Relaxed structures from a DFT study of an O vacancy near the interface of Hf0.5Zr0.5O2/SiO2 on Si(001)

They can include metastable forms and reference structures, such as a clean host or a free molecule. Learned potentials proposed many of the starting structures, and made any amorphous part.

A reaction's end (H5Hf17O129Si122Zr16, charge +1), relaxed in r2SCAN:
289
Lattice="10.8885 0 0 0 10.8885 0 1.0861 -0.355 38.0228" pbc="T T T"
O 2.866 2.737 0.121
O 8.335 8.115 0.185
Si 4.041 3.865 0.295
Si 9.468 9.282 0.274
Si 1.604 1.742 0.417
Si 2.018 7.066 0.401
Si 4.12 9.397 0.426
Si 7.218 6.978 0.506
Si 7.523 1.81 0.574
Si 9.196 3.588 0.606
Si 2.841 0.062 1.618
Si 0.254 8.165 1.555
Si 8.492 0.03 1.724
Si 5.686 2.791 1.658
Si 3.042 5.471 1.734
Si 8.327 5.393 1.805
Si 5.65 8.204 1.751
Si 0.117 2.774 1.855
Si 4.286 1.387 2.984
Si 9.801 6.803 3.009
Si 1.548 9.543 3.01
Si 1.576 4.163 3.081
Si 4.362 6.811 3.139
Si 7.049 9.58 3.059
Si 9.802 1.303 3.2
Si 6.944 4.11 3.167
Si 5.645 0.035 4.395
Si 2.946 2.746 4.388
Si 2.931 8.197 4.397
Si 8.422 8.174 4.382
Si 0.274 -0.041 4.505
Si 8.368 2.713 4.45
Si 0.232 5.498 4.452
Si 5.665 5.474 4.546
Si 1.626 1.379 5.803
Si 7.001 1.369 5.795
Si 4.271 4.088 5.815
Si 9.752 4.097 5.788
Si 7.078 6.843 5.819
Si 1.589 6.851 5.796
Si 4.304 9.549 5.777
Si 9.755 9.505 5.809
Si 8.382 0.003 7.131
Si 0.234 2.735 7.149
Si 2.972 0.024 7.175
Si 5.657 2.736 7.153
Si 2.932 5.478 7.152
Si 8.414 5.456 7.179
Si 0.227 8.165 7.178
Si 5.683 8.197 7.154
Si 4.338 1.385 8.541
Si 9.739 1.365 8.495
Si 1.585 4.12 8.512
Si 7.021 4.087 8.515
Si 4.317 6.814 8.512
Si 1.592 9.533 8.517
Si 7.05 9.551 8.525
Si 9.767 6.812 8.555
Si 5.717 0.031 9.89
Si 11.08 -0.018 9.85
Si 8.369 2.712 9.872
Si 2.98 2.788 9.858
Si 11.121 5.448 9.907
Si 5.674 5.451 9.883
Si 2.974 8.185 9.878
Si 8.392 8.18 9.901
Si 1.588 1.381 11.096
Si 9.706 4.087 11.22
Si 1.608 6.825 11.242
Si 4.378 9.542 11.221
Si 7.052 1.362 11.313
Si 4.345 4.108 11.296
Si 7.017 6.817 11.25
Si 9.732 9.539 11.293
Si 2.991 0.089 12.432
Si 11.084 2.655 12.454
Si 2.991 5.518 12.626
Si 8.367 5.461 12.61
Si 11.135 8.176 12.611
Si 8.356 -0.037 12.725
Si 5.706 2.733 12.688
Si 5.709 8.189 12.654
Si 1.554 4.041 13.728
Si 1.697 9.606 13.783
Si 4.308 1.314 13.961
Si 9.817 1.322 13.958
Si 9.764 6.813 13.972
Si 7.045 4.117 14.072
Si 4.283 6.923 14.065
Si 7.032 9.483 14.188
Si 2.645 2.518 15.085
Si 10.975 5.178 15.106
Si 0.59 0.184 15.203
Si 8.774 2.966 15.227
Si 3.316 8.773 15.25
Si 5.877 5.775 15.332
Si 5.124 10.403 15.272
Si 8.269 7.843 15.499
O 1.595 1.395 15.653
O 9.889 4.079 15.735
O 7.084 6.767 15.819
H 0.892 5.796 16.185
O 3.061 3.35 16.427
O 8.253 2.184 16.575
O 11.241 10.253 16.617
H 5.393 -0.054 16.676
O 5.107 5.433 16.738
O 2.536 8.651 16.73
O 8.941 8.091 16.999
Si 1.327 9.354 17.569
O 6.503 3.578 17.865
Si 7.875 2.738 18.039
Si 2.611 3.379 17.974
O 10.077 5.899 18.001
Si 5.322 4.651 18.117
O 1.085 3.957 18.156
Si 9.838 7.488 18.214
O 11.27 8.236 18.266
O 2.711 1.889 18.578
O 9.216 3.495 18.615
O 3.848 4.203 18.662
Si 10.523 4.499 18.691
O 2.002 10.241 18.757
O 7.411 1.558 19.023
O 5.96 5.558 19.309
Si 2.074 0.771 19.529
O 9.089 7.664 19.679
O 11.437 1.283 19.837
O 6.618 10.1 19.994
Si 7.501 0.558 20.268
O 10.735 4.797 20.275
O 9.1 0.237 20.41
O 2.889 0.663 20.925
Si 6.245 5.248 20.86
Si 10.361 1.036 20.982
O 7.721 4.788 21.343
Si 9.236 7.975 21.258
Hf 5.919 8.82 21.299
O 5.173 4.156 21.446
O 6.093 6.71 21.545
O 10.296 9.065 21.627
O 7.082 1.216 21.681
O 3.177 5.808 21.706
O 9.922 2.41 21.811
Zr 9.69 4.453 21.847
O 4.031 8.327 21.925
O 7.803 8.456 21.964
O 2.7 3.225 22.242
Si 3.797 4.408 22.228
O 9.479 6.635 22.228
O 1.445 7.687 22.246
O 11.072 0.381 22.303
Si 2.942 7.236 22.419
O 5.425 10.263 22.603
Hf 3.014 1.108 22.837
Zr 11.524 9.308 23.162
Zr 7.505 6.599 23.26
O 2.53 10.033 23.319
Hf 6.503 0.891 23.549
O 4.791 1.955 23.566
O 6.353 5.029 23.843
Hf 10.352 1.592 23.856
O 1.483 1.902 23.893
O 3.773 4.639 23.888
O 8.359 2.031 24.026
O 8.795 4.876 23.971
O 3.284 7.249 24.085
O 5.822 7.632 24.076
Zr 4.403 9.221 24.147
Hf 1.821 3.897 24.236
Zr 10.338 6.192 24.617
O 10.543 -0.175 24.738
O 8.58 7.488 24.768
O 11.391 7.989 24.753
O 6.194 10.19 24.929
Zr 7.401 3.656 25.038
Hf 4.981 5.981 25.041
O 3.664 0.361 25.131
O 1.309 5.577 25.279
O 10.864 3.141 25.436
O 6.488 1.725 25.541
Zr 4.465 2.223 25.81
H 10.157 3.723 25.761
O 2.601 3.078 25.976
O 5.506 4.058 25.989
Hf 2.083 7.349 26.055
O 3.677 8.759 26.078
O 6.646 6.286 26.359
O 3.661 6.039 26.546
O 9.773 6.014 26.537
O 8.599 9.758 26.546
Zr 6.803 -0.249 26.801
Hf 8.266 7.583 26.789
Hf 10.504 10.439 26.807
O 1.448 0.76 26.878
O 7.985 3.762 26.921
O 1.256 9.132 26.946
Zr 3.015 10.453 26.988
O 9.933 1.45 27.167
O 4.67 0.91 27.416
Hf 0.972 2.652 27.387
O 6.499 8.804 27.61
Zr 6.474 4.934 27.943
O 9.938 7.925 28.045
O 1.794 6.835 28.079
O 7.26 1.165 28.21
O 10.387 3.933 28.212
O 2.266 3.768 28.445
Hf 8.846 2.521 28.453
O 4.887 3.666 28.506
Zr 3.329 5.507 28.578
O 8.03 6.174 28.555
Hf 9.967 5.889 28.77
O 5.191 6.42 28.892
O 10.589 10.341 28.915
O 2.754 9.696 28.972
Zr 11.672 8.533 29.059
Zr 5.601 1.899 29.283
O 0.952 1.863 29.404
O 7.283 3.489 29.466
Hf 5.773 8.345 29.468
O 5.409 10.468 29.701
O 3.734 1.502 29.982
O 11.021 6.951 30.183
O 9.268 1.89 30.321
Hf 2.377 2.972 30.341
O 2.908 5.11 30.471
O 7.377 8.185 30.458
Hf 3.614 10.359 30.607
Zr 10.87 0.487 30.673
O 9.546 4.683 30.775
O 4.417 8.475 30.972
O 11.756 9.376 30.979
O 5.827 2.545 31.326
Zr 7.912 3.285 31.497
O 1.956 0.885 31.678
O 1.031 3.686 31.725
Si 10.562 4.522 32.015
Si 7.695 8.417 32.029
O 3.489 3.379 32.18
O 7.061 4.984 32.153
O 2.386 7.235 32.348
O 9.156 7.864 32.301
Hf 11.144 7.88 32.251
O 9.86 0.121 32.37
O 7.449 9.975 32.366
Si 4.832 2.611 32.621
Zr 2.503 5.202 32.593
O 7.785 1.721 32.691
O 11.214 5.828 32.693
O 3.2 9.854 32.759
O 6.485 7.625 32.862
Si 8.38 0.261 33.011
O 4.271 1.119 32.969
Si 2.749 0.494 33.075
O 9.736 3.62 33.124
O 4.719 5.969 33.059
Hf 4.05 7.973 33.062
Si 6.368 5.971 33.202
O 5.446 3.335 33.941
O 11.183 8.742 34.022
O 1.927 0.794 34.393
O 2.417 5.242 34.538
O 8.222 0.082 34.625
O 7.186 5.855 34.601
Si 9.974 3.456 34.796
O 3.4 7.653 34.907
O 11.502 2.898 35.119
O 8.775 2.523 35.304
O 9.637 4.932 35.346
O 9.25 7.488 35.324
O 3.479 2.57 35.392
Si 1.951 1.975 35.524
Si 5.107 2.822 35.477
Si 10.738 8.173 35.465
O 6.188 1.59 35.615
Si 8.488 6.078 35.57
Si 2.431 6.5 35.565
Si 7.8 1.263 35.653
O 11.81 7.018 35.83
O 5.439 3.837 36.705
O 10.798 9.262 36.692
O 1.867 1.293 36.986
O 2.869 5.923 37.011
O 8.174 0.81 37.142
O 7.879 6.003 37.068
H 5.855 9.61 37.235
H 10.756 3.647 37.29
O 4.125 7.904 37.967

A reaction's end (H5Hf17O129Si122Zr16, charge +1), relaxed in r2SCAN:
289
Lattice="10.8885 0 0 0 10.8885 0 1.0861 -0.355 38.0228" pbc="T T T"
O 2.861 2.73 0.121
O 8.331 8.109 0.187
Si 4.035 3.861 0.288
Si 9.464 9.275 0.272
Si 1.598 1.737 0.418
Si 2.013 7.058 0.395
Si 4.116 9.389 0.421
Si 7.211 6.973 0.508
Si 7.517 1.807 0.576
Si 9.193 3.584 0.606
Si 2.839 0.056 1.614
Si 0.252 8.16 1.552
Si 8.491 0.027 1.721
Si 5.682 2.791 1.657
Si 3.04 5.467 1.729
Si 8.324 5.389 1.805
Si 5.646 8.201 1.751
Si 0.115 2.772 1.856
Si 4.285 1.382 2.981
Si 9.801 6.799 3.007
Si 1.547 9.538 3.008
Si 1.576 4.16 3.08
Si 4.36 6.806 3.137
Si 7.049 9.577 3.057
Si 9.8 1.299 3.198
Si 6.943 4.107 3.167
Si 5.646 0.034 4.393
Si 2.947 2.743 4.386
Si 8.368 2.71 4.449
Si 2.932 8.194 4.395
Si 8.422 8.172 4.38
Si 0.234 5.496 4.451
Si 5.665 5.473 4.545
Si 0.275 10.844 4.503
Si 1.628 1.377 5.801
Si 7.003 1.366 5.793
Si 4.273 4.084 5.813
Si 9.755 4.094 5.786
Si 1.591 6.848 5.794
Si 7.08 6.841 5.817
Si 4.307 9.546 5.774
Si 9.757 9.503 5.807
Si 8.385 0 7.129
Si 0.238 2.733 7.147
Si 2.935 5.476 7.149
Si 2.975 0.022 7.173
Si 5.662 2.735 7.15
Si 8.418 5.454 7.176
Si 0.23 8.163 7.176
Si 5.686 8.196 7.153
Si 4.343 1.382 8.537
Si 9.743 1.364 8.493
Si 1.589 4.118 8.511
Si 7.027 4.085 8.513
Si 4.322 6.811 8.51
Si 1.598 9.53 8.514
Si 7.055 9.548 8.524
Si 9.771 6.81 8.552
Si 11.085 -0.02 9.846
Si 5.723 0.031 9.887
Si 8.376 2.712 9.871
Si 2.989 2.788 9.854
Si 11.126 5.448 9.905
Si 5.681 5.45 9.881
Si 2.98 8.183 9.875
Si 8.398 8.177 9.9
Si 1.598 1.378 11.086
Si 9.713 4.089 11.219
Si 1.615 6.824 11.24
Si 4.387 9.538 11.217
Si 7.06 1.362 11.31
Si 4.355 4.107 11.294
Si 7.024 6.814 11.253
Si 9.739 9.536 11.29
Si 3 0.085 12.424
Si 11.099 2.656 12.441
Si 3.001 5.519 12.623
Si 8.373 5.46 12.617
Si 11.143 8.176 12.61
Si 8.364 -0.038 12.719
Si 5.717 2.734 12.687
Si 5.718 8.19 12.655
Si 1.568 4.037 13.721
Si 1.708 9.608 13.779
Si 9.834 1.322 13.938
Si 4.318 1.309 13.951
Si 9.774 6.816 13.975
Si 7.054 4.112 14.082
Si 4.288 6.926 14.066
Si 7.043 9.485 14.19
Si 2.661 2.514 15.077
Si 10.991 5.178 15.095
Si 0.6 0.189 15.192
Si 8.798 2.957 15.217
Si 5.884 5.781 15.333
Si 3.321 8.778 15.252
Si 5.133 10.405 15.27
Si 8.28 7.848 15.507
O 1.606 1.398 15.654
O 9.908 4.075 15.729
O 7.096 6.768 15.813
H 0.917 5.796 16.167
O 3.106 3.344 16.414
O 8.312 2.151 16.568
O 11.232 10.254 16.601
H 5.401 -0.044 16.672
O 5.118 5.464 16.75
O 2.538 8.667 16.732
O 8.933 8.091 17.02
Si 1.318 9.365 17.562
O 6.535 3.571 17.761
Si 7.903 2.74 18.009
Si 2.648 3.38 17.957
O 10.101 5.897 17.965
O 1.121 3.966 18.115
Si 5.367 4.635 18.096
Si 9.849 7.478 18.215
O 11.27 8.242 18.263
O 2.711 1.893 18.565
O 9.238 3.507 18.595
Si 10.555 4.498 18.646
O 3.898 4.185 18.657
O 1.969 10.262 18.752
O 7.409 1.612 19.035
O 6.067 5.494 19.293
Si 2.069 0.787 19.527
O 9.125 7.598 19.704
O 11.454 1.326 19.887
O 6.62 10.151 19.982
O 10.786 4.804 20.228
Si 7.501 0.609 20.278
O 9.101 0.306 20.433
O 2.926 0.656 20.892
Si 6.308 5.287 20.86
Si 10.367 1.082 21.029
Si 9.269 7.973 21.27
Hf 5.901 8.868 21.271
O 5.268 4.189 21.48
O 7.786 4.947 21.451
O 6.059 6.762 21.488
O 10.34 9.056 21.597
O 7.06 1.251 21.688
O 3.228 5.819 21.706
Zr 9.797 4.497 21.828
O 9.971 2.463 21.878
O 4.03 8.349 21.897
O 7.816 8.486 21.917
O 2.791 3.238 22.209
Si 3.871 4.43 22.231
O 11.032 0.365 22.329
O 9.509 6.665 22.331
O 1.466 7.675 22.261
Si 2.971 7.243 22.421
O 5.414 10.283 22.601
Hf 3.119 1.109 22.793
Zr 0.68 9.332 23.145
Zr 7.465 6.689 23.206
O 2.571 10.044 23.293
Hf 6.545 0.862 23.569
O 4.86 1.972 23.601
O 1.572 1.861 23.771
O 3.863 4.648 23.883
Hf 10.406 1.553 23.954
O 6.59 5.056 23.956
O 5.831 7.626 24.047
O 8.377 1.855 24.085
O 3.319 7.266 24.085
Hf 1.833 3.874 24.183
O 9.082 4.493 24.153
Zr 4.397 9.237 24.168
H 9.825 3.967 24.63
Zr 10.398 6.266 24.61
O 10.637 -0.225 24.771
O 8.557 7.394 24.77
O 11.431 8.017 24.754
O 6.212 10.157 24.93
O 3.686 0.351 25.136
Zr 7.414 3.529 25.145
Hf 5.035 5.955 25.07
O 10.937 3.126 25.255
O 1.351 5.587 25.255
O 6.488 1.68 25.597
Zr 4.455 2.208 25.814
O 2.622 3.098 25.918
O 5.518 4.038 25.995
Hf 2.114 7.349 26.064
O 3.68 8.777 26.092
O 6.619 6.316 26.436
O 3.699 6.055 26.543
O 8.62 9.729 26.531
O 9.821 6.088 26.552
Hf 8.281 7.561 26.821
Hf 10.512 10.448 26.843
Zr 6.833 10.629 26.809
O 1.448 0.803 26.899
O 7.961 3.759 26.988
O 1.258 9.142 26.963
Zr 3.002 10.471 27.013
O 9.907 1.48 27.098
Hf 0.894 2.729 27.22
O 4.657 0.917 27.433
O 6.499 8.825 27.641
Zr 6.467 4.949 28.003
O 1.798 6.834 28.069
O 9.927 7.946 28.108
O 7.268 1.149 28.227
O 10.366 3.942 28.211
O 2.223 3.757 28.374
Hf 8.865 2.509 28.486
O 4.872 3.681 28.53
Zr 3.318 5.478 28.569
O 8.047 6.173 28.577
Hf 9.986 5.888 28.786
O 5.173 6.424 28.928
O 10.583 10.356 28.922
O 2.758 9.7 28.984
Zr 11.674 8.53 29.073
Zr 5.59 1.884 29.293
O 0.87 1.887 29.406
O 7.28 3.472 29.483
Hf 5.75 8.356 29.484
O 5.401 10.495 29.736
O 3.7 1.509 29.964
O 11.053 6.932 30.195
Hf 2.319 2.964 30.284
O 9.229 1.873 30.357
O 2.844 5.103 30.439
O 7.356 8.183 30.465
Hf 3.6 10.377 30.626
Zr 10.86 0.495 30.686
O 9.538 4.672 30.78
O 4.404 8.493 30.991
O 11.736 9.371 30.985
O 5.816 2.521 31.329
Zr 7.897 3.269 31.517
O 1.935 0.873 31.678
O 1.019 3.671 31.733
Si 10.551 4.509 32.022
Si 7.687 8.41 32.034
O 3.476 3.38 32.138
O 7.045 4.977 32.155
O 2.376 7.221 32.343
O 9.149 7.851 32.293
Hf 11.137 7.867 32.253
O 9.856 0.129 32.393
O 7.449 9.967 32.376
Si 4.803 2.605 32.607
Zr 2.49 5.184 32.582
O 7.765 1.713 32.721
O 11.202 5.816 32.701
O 3.17 9.846 32.775
O 6.478 7.619 32.869
Si 8.373 0.255 33.027
O 4.238 1.115 32.958
Si 2.718 0.487 33.081
O 9.721 3.611 33.131
O 4.706 5.965 33.054
Hf 4.031 7.966 33.065
Si 6.355 5.966 33.203
O 5.415 3.327 33.931
O 11.174 8.729 34.025
O 1.899 0.792 34.398
O 2.405 5.229 34.53
O 8.213 0.069 34.642
O 7.169 5.845 34.605
Si 9.957 3.45 34.803
O 3.379 7.643 34.91
O 11.486 2.896 35.13
O 8.762 2.516 35.315
O 9.235 7.482 35.325
O 3.461 2.562 35.394
O 9.62 4.926 35.351
Si 1.933 1.972 35.529
Si 5.09 2.816 35.47
Si 10.727 8.159 35.466
O 6.173 1.586 35.609
Si 8.471 6.072 35.571
Si 2.414 6.485 35.561
Si 7.784 1.256 35.657
O 11.792 6.997 35.83
O 5.426 3.832 36.697
O 10.793 9.251 36.691
O 1.855 1.287 36.992
O 2.858 5.912 37.008
O 7.865 6 37.071
O 8.151 0.807 37.15
H 5.851 9.601 37.23
H 10.754 3.648 37.293
O 4.122 7.896 37.962

A reaction's end (H5Hf17O129Si122Zr16, charge +1), relaxed in r2SCAN:
289
Lattice="10.8885 0 0 0 10.8885 0 1.0861 -0.355 38.0228" pbc="T T T"
O 2.866 2.726 0.118
O 8.336 8.105 0.186
Si 4.038 3.859 0.288
Si 9.467 9.274 0.273
Si 1.602 1.734 0.414
Si 2.017 7.056 0.39
Si 4.121 9.386 0.419
Si 7.215 6.971 0.507
Si 7.52 1.804 0.575
Si 9.196 3.579 0.604
Si 0.257 8.156 1.549
Si 2.843 0.052 1.61
Si 8.493 0.024 1.72
Si 5.685 2.788 1.656
Si 3.041 5.464 1.726
Si 5.65 8.197 1.749
Si 8.328 5.385 1.801
Si 0.118 2.767 1.853
Si 4.289 1.377 2.977
Si 9.805 6.794 3.002
Si 1.552 9.533 3.004
Si 1.579 4.155 3.077
Si 4.364 6.801 3.134
Si 7.052 9.572 3.055
Si 9.804 1.294 3.196
Si 6.947 4.103 3.164
Si 5.65 0.028 4.389
Si 2.951 2.737 4.382
Si 8.372 2.704 4.446
Si 0.237 5.49 4.447
Si 2.936 8.188 4.392
Si 8.427 8.165 4.375
Si 5.669 5.467 4.542
Si 0.28 10.838 4.499
Si 1.633 1.369 5.797
Si 7.007 1.359 5.79
Si 4.278 4.077 5.809
Si 9.759 4.088 5.782
Si 1.595 6.842 5.79
Si 7.085 6.834 5.813
Si 4.311 9.54 5.771
Si 9.762 9.494 5.803
Si 8.39 -0.008 7.123
Si 0.243 2.726 7.142
Si 5.665 2.727 7.148
Si 2.938 5.468 7.144
Si 5.691 8.189 7.147
Si 2.98 0.015 7.169
Si 8.421 5.447 7.173
Si 0.235 8.156 7.173
Si 4.347 1.374 8.536
Si 9.749 1.353 8.485
Si 1.594 4.109 8.505
Si 7.032 4.076 8.509
Si 4.327 6.803 8.502
Si 9.778 6.801 8.549
Si 1.603 9.523 8.51
Si 7.06 9.54 8.518
Si 11.093 -0.026 9.842
Si 5.728 0.021 9.883
Si 8.383 2.699 9.863
Si 2.99 2.778 9.853
Si 5.682 5.44 9.873
Si 11.132 5.436 9.9
Si 2.986 8.174 9.869
Si 8.404 8.17 9.893
Si 1.599 1.372 11.092
Si 9.723 4.068 11.212
Si 1.625 6.811 11.233
Si 7.028 6.802 11.237
Si 4.389 9.529 11.213
Si 7.066 1.353 11.304
Si 4.357 4.098 11.29
Si 9.748 9.529 11.281
Si 3.005 0.078 12.424
Si 11.105 2.647 12.46
Si 8.375 5.438 12.591
Si 3.005 5.506 12.625
Si 5.723 8.174 12.64
Si 11.153 8.165 12.596
Si 8.376 -0.043 12.71
Si 5.72 2.724 12.68
Si 1.578 4.029 13.743
Si 1.714 9.594 13.774
Si 9.778 6.789 13.935
Si 4.324 1.305 13.951
Si 9.832 1.311 13.958
Si 7.059 4.104 14.069
Si 4.303 6.91 14.061
Si 7.052 9.474 14.16
Si 2.672 2.503 15.099
Si 10.982 5.168 15.099
Si 0.609 0.171 15.196
Si 8.784 2.953 15.229
Si 3.348 8.771 15.232
Si 5.896 5.765 15.334
Si 5.154 10.396 15.252
Si 8.289 7.828 15.446
O 1.614 1.38 15.652
O 9.897 4.07 15.735
O 7.105 6.762 15.807
H 0.884 5.807 16.178
O 3.103 3.301 16.457
O 8.262 2.174 16.58
O 11.266 10.24 16.61
H 5.422 -0.066 16.658
O 5.141 5.423 16.749
O 2.591 8.67 16.722
O 9.005 8.083 16.922
Si 1.368 9.351 17.555
O 6.515 3.558 17.892
Si 7.887 2.715 18.048
Si 2.632 3.365 17.997
O 10.08 5.88 18.003
O 1.102 3.951 18.132
Si 5.349 4.647 18.134
Si 9.884 7.481 18.141
O 11.33 8.195 18.216
O 2.693 1.895 18.648
O 9.226 3.479 18.626
O 3.873 4.201 18.678
Si 10.542 4.48 18.687
O 2.01 10.237 18.758
O 7.422 1.529 19.029
O 6.015 5.566 19.31
Si 2.068 0.745 19.573
O 9.118 7.742 19.584
O 11.429 1.22 19.919
O 6.604 10.091 20.069
Si 7.479 0.566 20.307
O 10.78 4.763 20.265
O 9.068 0.234 20.481
Si 6.28 5.345 20.874
O 2.901 0.607 20.953
Si 10.343 1.009 21.065
Si 9.315 8.072 21.138
O 7.807 5.11 21.419
Hf 5.885 8.834 21.384
O 5.273 4.203 21.477
O 10.405 9.118 21.545
O 5.99 6.77 21.569
O 7.046 1.249 21.702
O 3.205 5.805 21.715
O 9.929 2.421 21.844
Zr 9.761 4.412 21.863
O 7.888 8.349 21.91
O 3.957 8.365 21.877
O 9.907 6.725 22.053
H 10.943 6.926 22.088
O 2.818 3.201 22.23
Si 3.87 4.42 22.243
O 1.384 7.594 22.282
O 10.985 0.375 22.415
Si 2.93 7.233 22.418
O 5.363 10.316 22.649
Hf 3.116 1.085 22.849
Zr 11.492 9.35 23.239
Zr 7.539 6.603 23.261
O 2.491 9.993 23.353
Hf 6.538 0.914 23.6
O 4.86 2.003 23.628
O 1.562 1.853 23.802
O 3.82 4.664 23.894
O 8.856 4.916 23.883
O 6.424 5.048 23.882
Hf 10.394 1.641 24.009
O 8.377 2.045 24.031
O 5.854 7.661 24.041
O 3.298 7.282 24.079
Hf 1.837 3.852 24.217
Zr 4.387 9.247 24.205
O 10.58 -0.19 24.796
Zr 10.361 6.059 24.785
O 8.633 7.436 24.769
O 11.377 7.917 24.762
O 6.216 10.202 24.948
Hf 5.01 5.994 25.042
O 3.685 0.357 25.105
Zr 7.484 3.664 25.085
O 10.962 3.158 25.328
O 1.382 5.55 25.333
O 6.554 1.74 25.589
Zr 4.515 2.256 25.828
O 2.665 3.07 25.942
O 5.55 4.076 25.984
Hf 2.1 7.363 26.058
O 3.679 8.787 26.11
O 6.654 6.311 26.373
O 3.701 6.07 26.544
O 9.742 6.002 26.646
O 8.596 9.761 26.559
Zr 6.793 -0.237 26.84
Hf 8.26 7.602 26.82
O 1.43 0.814 26.903
O 1.238 9.16 26.936
Hf 10.486 10.466 26.863
O 7.971 3.785 26.976
Zr 2.986 10.499 26.998
O 9.897 1.499 27.108
Hf 0.889 2.744 27.233
O 4.694 0.89 27.403
O 6.502 8.804 27.627
Zr 6.456 4.946 27.962
O 1.817 6.874 28.074
O 9.919 7.939 28.088
O 7.267 1.159 28.248
O 10.361 3.955 28.268
O 2.217 3.777 28.383
Hf 8.852 2.534 28.48
O 4.871 3.645 28.474
Zr 3.303 5.498 28.559
O 7.982 6.213 28.596
Hf 9.912 5.886 28.845
O 5.166 6.414 28.909
O 10.563 10.358 28.935
O 2.732 9.721 28.965
Zr 11.663 8.534 29.065
Zr 5.588 1.896 29.291
O 0.878 1.886 29.413
O 7.267 3.497 29.478
Hf 5.753 8.337 29.476
O 5.391 10.474 29.705
O 3.701 1.507 29.952
O 11.034 6.948 30.197
Hf 2.321 2.97 30.285
O 9.229 1.903 30.358
O 2.872 5.105 30.442
O 7.353 8.196 30.472
Hf 3.593 10.37 30.605
Zr 10.857 0.508 30.687
O 9.514 4.707 30.801
O 4.391 8.481 30.97
O 11.742 9.379 30.98
O 5.807 2.536 31.326
Zr 7.887 3.277 31.515
O 1.939 0.881 31.676
O 1.009 3.696 31.714
Si 10.543 4.526 32.029
Si 7.682 8.424 32.039
O 3.463 3.376 32.149
O 7.042 4.986 32.157
O 2.371 7.23 32.34
O 9.146 7.869 32.299
Hf 11.136 7.883 32.255
O 9.848 0.139 32.391
O 7.438 9.98 32.378
Si 4.799 2.613 32.611
Zr 2.486 5.193 32.575
O 7.755 1.723 32.721
O 11.196 5.831 32.707
O 3.179 9.852 32.761
O 6.472 7.629 32.872
Si 8.366 0.266 33.027
O 4.247 1.119 32.962
Si 2.727 0.492 33.074
O 9.722 3.615 33.133
O 4.704 5.971 33.051
Hf 4.031 7.971 33.058
Si 6.352 5.974 33.205
O 5.415 3.336 33.931
O 11.175 8.741 34.027
O 1.907 0.792 34.392
O 2.407 5.234 34.523
O 8.212 0.076 34.64
O 7.171 5.854 34.604
Si 9.96 3.453 34.804
O 3.381 7.648 34.903
O 11.488 2.895 35.127
O 8.764 2.521 35.318
O 9.238 7.486 35.325
O 3.462 2.566 35.394
O 9.623 4.93 35.351
Si 1.937 1.971 35.526
Si 5.091 2.822 35.47
Si 10.73 8.165 35.466
O 6.174 1.592 35.609
Si 8.474 6.076 35.57
Si 2.417 6.488 35.554
Si 7.785 1.261 35.658
O 11.796 7.003 35.825
O 5.427 3.836 36.698
O 10.796 9.253 36.693
O 1.859 1.285 36.987
O 2.861 5.913 37.001
O 8.152 0.807 37.149
O 7.867 6.001 37.07
H 5.857 9.598 37.228
H 10.758 3.642 37.29
O 4.128 7.892 37.958
